Relaxed structures from a DFT study of Ga on Si's site at the Lomer edge dislocation in Si (Fd-3m)

They can include metastable forms and reference structures, such as a clean host or a free molecule. Learned potentials proposed many of the starting structures, and made any amorphous part.

The defect in the dipole's cell (GaSi559, charge +1), relaxed in r2SCAN:
560
Lattice="19.118 -19.3038 -1.9265 19.1181 19.3038 1.9234 0 0 15.3992" pbc="T T T"
Si 19.2 -17.251 -0.001
Si 21.212 -15.866 -0.002
Si 17.389 -15.841 0
Si 15.895 -11.681 -0.002
Si 19.629 -11.738 -0.003
Si 23.466 -11.735 0.001
Si 12.127 -11.557 -0.001
Si 25.442 -10.372 0.001
Si 10.195 -10.29 0
Si 14.052 -10.291 -0.001
Si 17.783 -10.317 -0.002
Si 21.551 -10.343 -0.003
Si 8.27 -6.468 0
Si 12.111 -6.468 0
Si 15.822 -6.303 -0.002
Si 19.53 -6.188 -0.003
Si 23.4 -6.162 -0.005
Si 27.359 -6.031 -0.012
Si 31.268 -6.031 -0.012
Si 10.191 -5.231 0
Si 6.488 -5.016 0.001
Si 13.896 -5.015 -0.001
Si 17.58 -4.807 -0.002
Si 21.399 -4.801 -0.004
Si 25.295 -4.737 -0.006
Si 33.332 -4.739 -0.006
Si 29.313 -4.548 -0.006
Si 9 -1.236 0
Si 11.38 -1.237 0.001
Si 5.411 -0.759 0.001
Si 14.969 -0.758 -0.001
Si 1.542 -0.706 0.001
Si 18.842 -0.705 -0.002
Si 22.722 -0.668 -0.004
Si 35.904 -0.669 -0.004
Si 26.653 -0.541 -0.001
Si 31.978 -0.542 -0.001
Si 18.844 -18.593 1.923
Si 17.584 -14.485 1.923
Si 21.395 -14.497 1.924
Si 19.532 -13.104 1.923
Si 23.392 -13.135 1.925
Si 15.826 -12.994 1.923
Si 10.191 -9.01 1.925
Si 14.049 -9.007 1.924
Si 17.783 -8.979 1.922
Si 21.553 -8.951 1.922
Si 25.452 -8.93 1.921
Si 29.312 -8.921 1.921
Si 8.26 -7.742 1.926
Si 12.126 -7.742 1.925
Si 15.895 -7.616 1.923
Si 19.629 -7.556 1.922
Si 23.472 -7.564 1.921
Si 27.377 -7.474 1.916
Si 10.19 -3.987 1.925
Si 6.582 -3.715 1.926
Si 13.797 -3.715 1.924
Si 17.381 -3.451 1.922
Si 21.214 -3.431 1.921
Si 25.167 -3.342 1.92
Si 33.461 -3.344 1.921
Si 29.315 -3.12 1.927
Si 8.503 -2.47 1.925
Si 11.877 -2.47 1.925
Si 4.984 -2.091 1.926
Si 15.398 -2.089 1.924
Si 19.2 -2.047 1.924
Si 23.063 -2.019 1.922
Si 35.564 -2.02 1.922
Si 27.063 -1.893 1.922
Si 31.567 -1.894 1.921
Si 7.939 1.902 1.925
Si 12.444 1.902 1.925
Si 3.94 2.025 1.925
Si 16.445 2.024 1.925
Si 20.307 2.051 1.924
Si 24.103 2.097 1.926
Si 34.527 2.099 1.925
Si 27.63 2.474 1.922
Si 31.001 2.474 1.922
Si 10.191 3.119 1.925
Si 6.042 3.349 1.925
Si 14.341 3.347 1.926
Si 18.294 3.436 1.926
Si 22.123 3.46 1.928
Si 25.71 3.718 1.925
Si 32.923 3.719 1.922
Si 29.316 3.993 1.924
Si 8.258 7.489 1.925
Si 12.129 7.488 1.925
Si 16.039 7.567 1.928
Si 19.877 7.563 1.925
Si 23.611 7.621 1.925
Si 27.379 7.746 1.923
Si 10.194 8.936 1.919
Si 14.063 8.93 1.927
Si 17.955 8.957 1.925
Si 21.724 8.984 1.926
Si 25.456 9.012 1.924
Si 23.679 12.999 1.925
Si 16.107 13.139 1.923
Si 19.974 13.113 1.925
Si 18.107 14.5 1.924
Si 21.924 14.493 1.925
Si 19.198 -17.253 3.849
Si 21.211 -15.868 3.848
Si 17.389 -15.841 3.846
Si 15.895 -11.681 3.848
Si 19.63 -11.737 3.848
Si 23.47 -11.729 3.848
Si 12.127 -11.557 3.849
Si 25.449 -10.362 3.848
Si 14.052 -10.291 3.849
Si 17.784 -10.317 3.847
Si 21.552 -10.342 3.848
Si 12.111 -6.468 3.849
Si 15.822 -6.303 3.848
Si 19.53 -6.188 3.847
Si 23.4 -6.163 3.847
Si 27.354 -6.035 3.848
Si 31.273 -6.036 3.848
Si 13.896 -5.015 3.849
Si 17.58 -4.807 3.848
Si 21.399 -4.801 3.847
Si 25.293 -4.737 3.848
Si 33.334 -4.739 3.848
Si 29.314 -4.568 3.848
Si 9 -1.237 3.85
Si 14.969 -0.758 3.849
Si 18.843 -0.706 3.848
Si 22.723 -0.668 3.848
Si 35.904 -0.669 3.847
Si 26.666 -0.549 3.848
Si 31.965 -0.55 3.848
Si 7.543 0.553 3.85
Si 12.838 0.552 3.85
Si 16.784 0.672 3.85
Si 20.664 0.71 3.849
Si 24.536 0.765 3.849
Si 34.095 0.766 3.847
Si 28.125 1.241 3.848
Si 30.507 1.241 3.848
Si 6.17 4.746 3.85
Si 25.61 5.018 3.849
Si 33.018 5.02 3.846
Si 29.314 5.237 3.848
Si 8.231 6.043 3.85
Si 12.154 6.042 3.85
Si 27.394 6.473 3.849
Si 31.237 6.473 3.848
Si 17.953 10.349 3.85
Si 25.453 10.296 3.849
Si 14.055 10.372 3.848
Si 16.035 11.737 3.848
Si 19.876 11.744 3.85
Si 23.61 11.686 3.85
Si 12.13 11.828 3.843
Si 22.118 15.85 3.85
Si 18.291 15.87 3.849
Si 20.305 17.255 3.849
Si 10.195 -10.29 3.85
Si 8.27 -6.468 3.85
Si 10.191 -5.231 3.85
Si 6.487 -5.016 3.851
Si 11.38 -1.237 3.85
Si 5.411 -0.759 3.851
Si 1.541 -0.707 3.85
Si 3.601 0.673 3.85
Si 10.192 4.579 3.85
Si 14.215 4.744 3.851
Si 18.11 4.805 3.852
Si 21.923 4.816 3.85
Si 16.111 6.166 3.852
Si 19.976 6.196 3.851
Si 23.684 6.308 3.851
Si 21.721 10.322 3.851
Si 18.844 -18.595 5.774
Si 17.581 -14.488 5.773
Si 21.394 -14.497 5.771
Si 19.53 -13.107 5.773
Si 23.392 -13.135 5.77
Si 15.825 -12.995 5.772
Si 10.191 -9.01 5.775
Si 14.049 -9.007 5.774
Si 17.783 -8.979 5.772
Si 21.553 -8.95 5.773
Si 25.452 -8.93 5.775
Si 29.312 -8.921 5.776
Si 8.26 -7.742 5.776
Si 12.126 -7.742 5.775
Si 15.895 -7.616 5.774
Si 19.629 -7.556 5.773
Si 23.472 -7.564 5.774
Si 27.377 -7.474 5.779
Si 10.19 -3.987 5.775
Si 6.582 -3.715 5.776
Si 13.797 -3.715 5.774
Si 17.381 -3.451 5.772
Si 21.214 -3.431 5.773
Si 25.167 -3.342 5.774
Si 33.461 -3.344 5.775
Si 29.315 -3.119 5.768
Si 8.503 -2.47 5.775
Si 11.877 -2.47 5.775
Si 4.984 -2.091 5.776
Si 15.398 -2.089 5.774
Si 19.2 -2.047 5.774
Si 23.063 -2.019 5.774
Si 35.564 -2.02 5.773
Si 27.063 -1.893 5.774
Si 31.567 -1.894 5.774
Si 7.938 1.901 5.775
Si 12.444 1.901 5.775
Si 3.939 2.025 5.775
Si 16.445 2.024 5.774
Si 20.308 2.05 5.774
Si 24.103 2.097 5.771
Si 34.527 2.099 5.769
Si 27.63 2.473 5.773
Si 31.001 2.474 5.773
Si 10.191 3.118 5.775
Si 6.043 3.349 5.774
Si 14.341 3.347 5.775
Si 18.295 3.434 5.776
Si 22.123 3.459 5.774
Si 25.71 3.718 5.774
Si 32.922 3.719 5.771
Si 29.316 3.993 5.772
Si 8.258 7.49 5.775
Si 12.129 7.489 5.775
Si 16.035 7.572 5.775
Si 19.876 7.563 5.776
Si 23.61 7.621 5.775
Si 27.378 7.746 5.774
Si 10.193 8.935 5.775
Si 14.056 8.94 5.775
Si 17.954 8.958 5.776
Si 21.723 8.985 5.776
Si 25.456 9.012 5.774
Si 23.679 12.999 5.775
Si 16.108 13.138 5.775
Si 19.974 13.112 5.775
Si 18.108 14.5 5.775
Si 21.924 14.493 5.775
Si 19.199 -17.252 7.699
Si 21.212 -15.866 7.697
Si 17.385 -15.845 7.698
Si 15.895 -11.682 7.697
Si 19.629 -11.738 7.697
Si 23.466 -11.735 7.694
Si 12.127 -11.558 7.699
Si 25.442 -10.372 7.695
Si 10.195 -10.291 7.7
Si 14.052 -10.292 7.699
Si 17.782 -10.317 7.697
Si 21.55 -10.343 7.697
Si 8.27 -6.468 7.7
Si 12.111 -6.468 7.699
Si 15.822 -6.303 7.698
Si 19.53 -6.188 7.697
Si 23.4 -6.162 7.7
Si 27.358 -6.03 7.708
Si 31.268 -6.031 7.708
Si 10.191 -5.231 7.7
Si 6.487 -5.016 7.701
Si 13.896 -5.015 7.699
Si 17.58 -4.807 7.698
Si 21.399 -4.801 7.698
Si 25.295 -4.737 7.702
Si 33.331 -4.739 7.702
Si 29.313 -4.548 7.701
Si 9 -1.237 7.7
Si 11.38 -1.237 7.7
Si 5.411 -0.759 7.7
Si 14.969 -0.758 7.698
Si 1.542 -0.706 7.7
Si 18.842 -0.705 7.698
Si 22.722 -0.668 7.699
Si 35.904 -0.67 7.699
Si 26.653 -0.541 7.697
Si 31.978 -0.542 7.696
Si 7.543 0.553 7.7
Si 12.838 0.553 7.7
Si 3.601 0.673 7.7
Si 16.783 0.672 7.7
Si 20.664 0.709 7.7
Si 24.532 0.769 7.694
Si 34.099 0.77 7.691
Si 28.125 1.238 7.697
Si 30.507 1.238 7.697
Si 10.192 4.578 7.699
Si 6.17 4.746 7.699
Si 14.216 4.744 7.7
Si 18.111 4.805 7.699
Si 21.926 4.812 7.7
Si 25.609 5.017 7.699
Si 33.018 5.019 7.696
Si 29.314 5.235 7.697
Si 8.231 6.042 7.7
Si 12.154 6.041 7.7
Si 16.112 6.166 7.698
Si 19.977 6.194 7.701
Si 23.685 6.307 7.7
Si 27.394 6.471 7.698
Si 31.236 6.472 7.697
Si 17.953 10.35 7.701
Si 21.722 10.322 7.701
Si 25.453 10.296 7.699
Si 14.055 10.372 7.701
Si 16.035 11.737 7.701
Si 19.876 11.744 7.701
Si 23.61 11.686 7.7
Si 12.13 11.829 7.706
Si 22.118 15.85 7.7
Si 18.291 15.87 7.7
Si 20.305 17.255 7.699
Si 18.842 -18.594 9.623
Si 17.582 -14.488 9.622
Si 21.395 -14.496 9.622
Si 19.53 -13.107 9.622
Si 23.393 -13.133 9.622
Si 15.825 -12.995 9.622
Si 10.192 -9.011 9.624
Si 14.048 -9.008 9.623
Si 17.782 -8.98 9.621
Si 21.551 -8.951 9.622
Si 25.447 -8.939 9.614
Si 29.312 -8.915 9.626
Si 8.261 -7.743 9.625
Si 12.126 -7.742 9.624
Si 15.894 -7.617 9.623
Si 19.627 -7.557 9.622
Si 23.47 -7.566 9.624
Si 27.359 -7.485 9.634
Si 10.19 -3.987 9.625
Si 6.583 -3.715 9.626
Si 13.797 -3.714 9.623
Si 17.381 -3.451 9.622
Si 21.215 -3.429 9.623
Si 25.176 -3.341 9.629
Si 33.451 -3.344 9.63
Si 29.315 -3.082 9.606
Si 8.503 -2.47 9.625
Si 11.877 -2.469 9.625
Si 4.985 -2.09 9.625
Si 15.398 -2.088 9.624
Si 19.2 -2.047 9.624
Si 23.069 -2.022 9.624
Si 35.558 -2.023 9.623
Si 27.076 -1.888 9.608
Si 31.554 -1.889 9.607
Si 7.938 1.902 9.625
Si 12.444 1.902 9.624
Si 3.939 2.025 9.625
Si 16.446 2.024 9.624
Si 20.308 2.05 9.624
Si 24.107 2.091 9.624
Si 34.522 2.094 9.623
Si 27.63 2.471 9.622
Si 31.001 2.472 9.622
Si 10.191 3.119 9.625
Si 6.042 3.349 9.624
Si 14.342 3.347 9.625
Si 18.294 3.435 9.625
Si 22.126 3.456 9.626
Si 25.71 3.717 9.624
Si 32.922 3.717 9.621
Si 29.316 3.991 9.622
Si 8.258 7.489 9.624
Si 12.129 7.488 9.624
Si 16.039 7.567 9.621
Si 19.878 7.562 9.625
Si 23.611 7.62 9.625
Si 27.379 7.745 9.623
Si 10.193 8.936 9.63
Si 14.063 8.93 9.622
Si 17.955 8.957 9.625
Si 21.724 8.984 9.626
Si 25.457 9.011 9.624
Si 23.679 12.999 9.625
Si 16.107 13.139 9.627
Si 19.974 13.113 9.625
Si 18.107 14.5 9.626
Si 21.924 14.493 9.625
Si 19.199 -17.252 11.548
Si 21.212 -15.866 11.547
Si 17.385 -15.845 11.547
Si 15.895 -11.681 11.547
Si 19.629 -11.738 11.547
Si 23.469 -11.73 11.547
Si 12.127 -11.558 11.548
Si 25.446 -10.365 11.548
Si 10.196 -10.29 11.55
Si 14.052 -10.292 11.549
Si 17.783 -10.317 11.547
Si 21.551 -10.342 11.547
Si 8.271 -6.468 11.55
Si 12.11 -6.468 11.549
Si 15.818 -6.304 11.547
Si 19.521 -6.188 11.547
Si 23.385 -6.158 11.547
Si 27.334 -6.045 11.547
Si 31.292 -6.047 11.548
Si 10.191 -5.231 11.55
Si 13.894 -5.015 11.549
Si 17.574 -4.807 11.548
Si 21.387 -4.803 11.547
Si 25.285 -4.756 11.547
Si 33.341 -4.758 11.548
Ga 29.312 -4.565 11.548
Si 9 -1.236 11.55
Si 14.969 -0.758 11.548
Si 18.844 -0.705 11.548
Si 22.726 -0.669 11.547
Si 35.901 -0.67 11.547
Si 26.671 -0.557 11.548
Si 31.959 -0.557 11.547
Si 7.543 0.553 11.55
Si 12.838 0.553 11.55
Si 3.6 0.673 11.55
Si 16.784 0.672 11.55
Si 20.666 0.709 11.549
Si 24.544 0.76 11.549
Si 34.088 0.76 11.546
Si 28.126 1.238 11.547
Si 30.507 1.238 11.547
Si 10.192 4.579 11.549
Si 6.17 4.746 11.549
Si 14.215 4.745 11.55
Si 18.11 4.806 11.55
Si 21.926 4.812 11.55
Si 25.61 5.016 11.549
Si 33.018 5.018 11.546
Si 29.314 5.234 11.547
Si 8.23 6.043 11.55
Si 12.154 6.042 11.55
Si 16.111 6.168 11.55
Si 27.395 6.471 11.548
Si 31.236 6.471 11.547
Si 17.955 10.349 11.549
Si 21.723 10.322 11.55
Si 25.454 10.295 11.548
Si 14.059 10.363 11.541
Si 23.611 11.685 11.55
Si 22.119 15.85 11.55
Si 20.304 17.255 11.548
Si 6.49 -5.016 11.551
Si 11.38 -1.237 11.55
Si 5.411 -0.759 11.55
Si 1.541 -0.706 11.55
Si 19.977 6.194 11.55
Si 23.685 6.307 11.55
Si 16.036 11.735 11.551
Si 19.878 11.744 11.55
Si 12.147 11.818 11.56
Si 18.29 15.872 11.55
Si 18.844 -18.594 13.473
Si 17.582 -14.488 13.472
Si 21.395 -14.496 13.472
Si 19.53 -13.106 13.472
Si 23.393 -13.133 13.472
Si 15.826 -12.994 13.472
Si 10.191 -9.011 13.474
Si 14.048 -9.007 13.473
Si 17.782 -8.98 13.472
Si 21.552 -8.95 13.472
Si 25.448 -8.939 13.481
Si 29.312 -8.915 13.47
Si 8.261 -7.742 13.475
Si 12.126 -7.742 13.474
Si 15.894 -7.617 13.473
Si 19.627 -7.557 13.472
Si 23.47 -7.566 13.47
Si 27.36 -7.485 13.461
Si 10.19 -3.987 13.475
Si 6.583 -3.715 13.476
Si 13.797 -3.714 13.473
Si 17.381 -3.451 13.472
Si 21.215 -3.429 13.471
Si 25.176 -3.341 13.465
Si 33.451 -3.344 13.466
Si 29.315 -3.082 13.488
Si 8.503 -2.469 13.475
Si 11.877 -2.469 13.475
Si 4.984 -2.09 13.475
Si 15.398 -2.088 13.474
Si 19.201 -2.047 13.474
Si 23.069 -2.022 13.472
Si 35.558 -2.023 13.471
Si 27.076 -1.888 13.488
Si 31.554 -1.889 13.488
Si 7.938 1.902 13.474
Si 12.444 1.902 13.474
Si 3.939 2.025 13.474
Si 16.446 2.024 13.474
Si 20.308 2.05 13.473
Si 24.107 2.091 13.472
Si 34.522 2.094 13.47
Si 27.63 2.471 13.472
Si 31.001 2.472 13.472
Si 10.191 3.119 13.474
Si 6.042 3.349 13.474
Si 14.342 3.347 13.475
Si 18.294 3.435 13.475
Si 22.126 3.456 13.475
Si 25.71 3.716 13.475
Si 32.922 3.717 13.471
Si 29.316 3.991 13.473
Si 8.258 7.49 13.474
Si 12.129 7.489 13.474
Si 16.036 7.571 13.475
Si 19.877 7.563 13.475
Si 23.611 7.62 13.474
Si 27.379 7.745 13.473
Si 10.193 8.935 13.474
Si 14.058 8.937 13.474
Si 17.954 8.958 13.475
Si 21.724 8.984 13.475
Si 25.457 9.011 13.474
Si 23.683 12.999 13.474
Si 16.123 13.143 13.474
Si 19.983 13.113 13.475
Si 18.119 14.499 13.475
Si 21.93 14.494 13.474
Si 7.543 0.553 15.4
Si 12.838 0.553 15.399
Si 3.601 0.673 15.4
Si 16.783 0.672 15.4
Si 20.664 0.709 15.399
Si 24.532 0.769 15.404
Si 34.099 0.77 15.402
Si 28.125 1.239 15.398
Si 30.507 1.238 15.398
Si 10.192 4.579 15.399
Si 6.17 4.746 15.399
Si 14.215 4.744 15.4
Si 18.11 4.806 15.4
Si 21.926 4.812 15.399
Si 25.609 5.017 15.399
Si 33.018 5.019 15.396
Si 29.314 5.235 15.397
Si 8.23 6.043 15.399
Si 12.155 6.042 15.399
Si 16.111 6.168 15.4
Si 19.977 6.194 15.4
Si 23.685 6.308 15.4
Si 27.394 6.471 15.398
Si 31.236 6.472 15.397
Si 17.954 10.35 15.4
Si 21.723 10.322 15.4
Si 25.454 10.296 15.398
Si 14.059 10.363 15.407
Si 16.036 11.735 15.398
Si 19.878 11.744 15.399
Si 23.611 11.685 15.399
Si 12.147 11.818 15.388
Si 18.29 15.872 15.399
Si 22.119 15.85 15.399
Si 20.304 17.255 15.399
